Relaxed point defects in Zr2PS2 (R-3m)

Each is one defect in a periodic cell, named by the atoms that it adds and removes. Nearby atoms may have rearranged, and its site needn't be the most stable one. Unless it was free, the lattice is the bulk crystal's, which may come from another functional.

One Zr vacancy (P10S20Zr19), relaxed in r2SCAN+D4:
49
Lattice="9.2075 -3.1896 0 -3.683 2.1264 -9.0228 9.2075 9.5687 0" pbc="T T T"
P -3.665 2.121 -9.011
P 0.01 2.114 -9.007
P 3.667 2.112 -9.008
P 7.358 2.11 -9.019
P 11.05 8.529 -9.007
Zr 11.045 4.226 -7.489
Zr 5.435 1.047 -7.385
Zr 0.072 4.197 -7.387
Zr 3.609 4.202 -7.402
Zr 7.374 4.246 -7.449
Zr 5.512 7.449 -7.431
Zr 9.227 7.522 -7.382
Zr 12.874 7.531 -7.364
Zr 7.465 10.623 -7.369
S 3.759 -0.039 -6.008
S 7.378 0.013 -6.017
S 5.534 3.202 -6.021
S 9.194 3.221 -6.029
S 1.846 3.281 -6.014
S 3.688 6.407 -6.027
S 7.344 6.361 -6.036
S 11.044 6.371 -6.026
S 5.518 9.548 -6.035
S 9.138 9.517 -6.006
S 5.521 -1.064 -3.008
S 9.185 -1.064 -3.005
S 3.681 2.119 -3.011
S 7.357 2.117 -3.013
S 11.059 2.129 -3.003
S 5.523 5.306 -3.007
S 9.207 5.319 -2.995
S 12.893 5.335 -3.003
S 7.365 8.522 -3
S 11.048 8.506 -2.998
Zr 7.336 -2.091 -1.556
Zr 1.852 1.076 -1.615
Zr 9.189 1.064 -1.614
Zr 3.694 4.244 -1.572
Zr 7.351 4.234 -1.58
Zr 11.07 4.247 -1.591
Zr 14.728 4.263 -1.598
Zr 9.187 7.444 -1.589
Zr 12.908 7.48 -1.556
Zr 5.518 1.065 -1.527
P 5.519 3.186 0
P 9.191 3.181 -0.005
P 12.888 3.215 -0.002
P 7.365 6.403 -0.001
P 11.048 6.385 0.001

One Zr vacancy (P10S20Zr19), relaxed in r2SCAN+rVV10:
49
Lattice="9.1986 -3.1865 0 -3.6795 2.1243 -8.9424 9.1986 9.5595 0" pbc="T T T"
P -3.662 2.119 -8.929
P 0.015 2.11 -8.924
P 3.658 2.108 -8.923
P 7.351 2.108 -8.934
P 1.834 5.308 -8.94
P 9.196 5.336 -8.941
P 3.678 8.522 -8.94
P 7.358 8.504 -8.939
P 11.04 8.526 -8.924
Zr 7.365 4.243 -7.367
Zr 11.034 4.225 -7.403
Zr 5.43 1.046 -7.305
Zr 0.069 4.193 -7.305
Zr 3.606 4.197 -7.32
Zr 5.507 7.441 -7.349
Zr 9.218 7.514 -7.302
Zr 12.863 7.522 -7.285
Zr 7.456 10.611 -7.288
S 3.747 -0.035 -5.929
S 7.37 0.012 -5.93
S 5.528 3.199 -5.934
S 9.186 3.217 -5.942
S 1.844 3.268 -5.933
S 3.683 6.4 -5.94
S 7.338 6.356 -5.948
S 11.034 6.365 -5.939
S 5.513 9.54 -5.948
S 9.138 9.513 -5.927
S 5.516 -1.062 -3.011
S 9.179 -1.062 -3.006
S 3.677 2.118 -3.012
S 7.35 2.117 -3.014
S 11.046 2.126 -3.003
S 5.517 5.303 -3.007
S 9.197 5.313 -2.997
S 12.88 5.329 -3.005
S 7.357 8.513 -3.002
S 11.037 8.499 -3
Zr 7.331 -2.09 -1.557
Zr 1.85 1.074 -1.61
Zr 9.18 1.062 -1.606
Zr 3.688 4.242 -1.571
Zr 7.345 4.232 -1.578
Zr 11.058 4.244 -1.586
Zr 14.713 4.261 -1.594
Zr 9.179 7.439 -1.586
Zr 12.894 7.472 -1.556
Zr 5.513 1.064 -1.529
P 9.181 3.178 -0.001

One S vacancy (P10S19Zr20), relaxed in r2SCAN+rVV10:
49
Lattice="9.1986 -3.1865 0 -3.6795 2.1243 -8.9424 9.1986 9.5595 0" pbc="T T T"
P -3.662 2.118 -8.937
P 1.836 5.333 -8.931
P 7.342 8.489 -8.928
Zr 1.822 1.058 -7.363
Zr 5.484 1.061 -7.381
Zr -0.003 4.212 -7.381
Zr 3.682 4.231 -7.387
Zr 11.057 4.244 -7.374
Zr 12.842 7.437 -7.388
Zr 5.529 7.461 -7.366
Zr 9.208 7.456 -7.392
Zr 7.374 10.635 -7.393
Zr 7.367 4.25 -7.348
S 3.684 0.003 -5.928
S 7.345 0.013 -5.935
S 1.846 3.194 -5.935
S 5.527 3.189 -5.94
S 9.194 3.185 -5.943
S 3.687 6.37 -5.938
S 7.366 6.367 -5.937
S 11.026 6.368 -5.932
S 5.508 9.58 -5.934
S 9.19 9.56 -5.927
S 9.186 -1.082 -2.997
S 3.707 2.123 -3.007
S 7.331 2.114 -3.001
S 11.023 2.116 -3.016
S 5.518 5.328 -3.011
S 9.201 5.301 -3.028
S 12.875 5.336 -3.002
S 7.361 8.53 -3.01
S 11.062 8.476 -3.006
Zr 1.891 1.029 -1.579
Zr 9.172 1.058 -1.577
Zr 11.03 4.246 -1.568
Zr 3.673 4.284 -1.589
Zr 7.363 4.285 -1.574
Zr 14.727 4.281 -1.567
Zr 9.188 7.404 -1.561
Zr 7.48 -2.191 -1.483
Zr 5.516 1.194 -1.466
Zr 12.761 7.369 -1.469
P 3.699 -0.01 -0.008
P 7.34 -0.013 -0.013
P 11.039 0.001 -0.011
P 9.198 3.187 -0.003
P 12.874 3.188 -0.005
P 7.358 6.38 -0.002
P 14.719 6.397 -0.01
